Relaxed structures from a DFT study of these cases:
- bulk polar (Pca21) HfO2; stress-free
- bulk bcc W; stress-free
- a shorted capacitor of polar (Pca21) HfO2 (001) between W(110) electrodes; 4 cation planes thick, bcc W strained to fit the film, abrupt single-domain model

They can include metastable forms, forms that only their symmetry keeps from distorting, and reference structures, such as a clean host or a free molecule. Many lattices were held, and may come from another functional. Learned potentials proposed many of the starting structures, and made any amorphous part.

A periodic stack of film and electrode (24 Hf, 48 O and 55 W atoms), relaxed in r2SCAN+rVV10 with its third lattice vector free:
127
Lattice="5.2214 0 0 0 15.0354 0 -1.2694 4.054 21.6521" pbc="T T T"
Hf 2.519 2.505 0.031
Hf 2.38 12.644 0.001
Hf 5.059 4.97 0.081
O 0.741 1.602 0.553
O 3.334 5.935 0.64
O 3.331 10.962 0.653
O 3.391 0.926 0.777
O 0.791 6.581 0.762
O 0.741 11.6 0.752
O 1.402 3.938 1.118
O 3.968 8.533 1.144
O 4.001 3.552 1.209
O 1.372 9.032 1.16
O 3.965 13.529 1.22
O 1.356 14.054 1.234
Hf 0.172 2.538 2.465
Hf 2.763 4.935 2.465
Hf 0.169 7.63 2.467
Hf 2.774 9.974 2.461
Hf 0.188 12.62 2.527
Hf 2.809 14.924 2.551
O 4.601 0.817 3.126
O 1.967 1.659 3.062
O 4.532 5.888 3.088
O 1.919 6.645 3.138
O 4.571 10.87 3.101
O 1.972 11.698 3.15
O 3.833 3.539 3.705
O 1.214 3.974 3.683
O 3.841 8.554 3.717
O 1.242 8.996 3.702
O 3.889 13.54 3.789
O 1.275 14.017 3.819
Hf 2.396 2.633 4.965
Hf -0.211 4.935 4.959
Hf 2.411 7.565 4.966
Hf -0.191 9.909 4.958
Hf 2.433 12.637 5.049
Hf -0.174 14.95 5.051
O 0.63 1.694 5.467
O 3.219 5.825 5.546
O 3.283 10.871 5.539
O 0.645 11.683 5.534
O 3.221 15.887 5.458
O 0.614 6.653 5.59
O 1.339 8.895 6.234
O 3.94 3.517 6.257
O 1.277 4.04 6.268
O 3.906 8.584 6.294
O 3.913 13.638 6.322
O 1.314 13.948 6.453
Hf 2.775 15.114 7.435
Hf 0.176 2.626 7.455
Hf 2.815 4.771 7.515
Hf 0.109 7.661 7.489
Hf 2.696 9.92 7.458
Hf 0.032 12.499 7.462
O 2.113 1.97 7.731
O 4.735 15.772 7.764
O 0.804 10.674 7.889
O 3.354 11.773 7.93
O 4.136 6.166 7.964
O 1.51 6.276 8.313
W 2.139 2.209 9.84
W 0.755 10.338 9.9
W 3.212 11.77 9.947
W -0.323 15.755 9.863
W 4.45 3.539 10.031
W 1.55 4.895 10.026
W 4.075 6.281 10.027
W 1.353 7.646 10.018
W 3.669 8.998 10.062
W 0.291 13.121 10.211
W 2.604 14.448 10.175
W 0.718 2.833 12.166
W 3.079 4.217 12.195
W 0.258 5.602 12.221
W 2.632 6.952 12.229
W -0.191 8.33 12.229
W 2.171 9.699 12.215
W -0.681 11.041 12.247
W 1.201 15.204 12.232
W 3.572 16.535 12.192
W 1.693 12.378 12.273
W 4.05 13.79 12.264
W -0.696 3.551 14.403
W 1.665 4.897 14.429
W 1.219 7.634 14.441
W 3.591 8.997 14.443
W 2.624 14.477 14.445
W -0.23 15.851 14.418
W 2.15 17.224 14.405
W 4.05 6.266 14.451
W 0.738 10.362 14.462
W 3.12 11.734 14.465
W 0.268 13.108 14.454
W 1.188 15.152 16.634
W 3.585 16.53 16.611
W 0.721 17.883 16.62
W 3.083 4.218 16.654
W 0.244 5.593 16.669
W 2.615 6.916 16.687
W -0.232 8.295 16.657
W 2.15 9.663 16.665
W -0.682 11.074 16.691
W 1.68 12.425 16.695
W 4.04 13.793 16.698
W -0.647 3.569 18.733
W 0.828 10.312 18.744
W 2.114 17.104 18.737
W 3.638 9.01 18.801
W 2.584 14.556 18.789
W 1.689 4.809 18.923
W 3.966 6.105 18.931
W 1.168 7.491 18.899
W 0.235 13.225 18.891
W -0.305 15.837 18.909
W 3.1 11.631 18.955
O 0.067 8.935 20.153
O 2.867 7.706 20.282
O 2.053 13.166 20.268
O -0.584 17.423 20.444
O -0.692 12.364 20.505
O 1.984 18.267 20.458
Hf 1.136 11.664 21.596
Hf 3.759 14.038 21.635
Hf 3.732 18.967 21.617
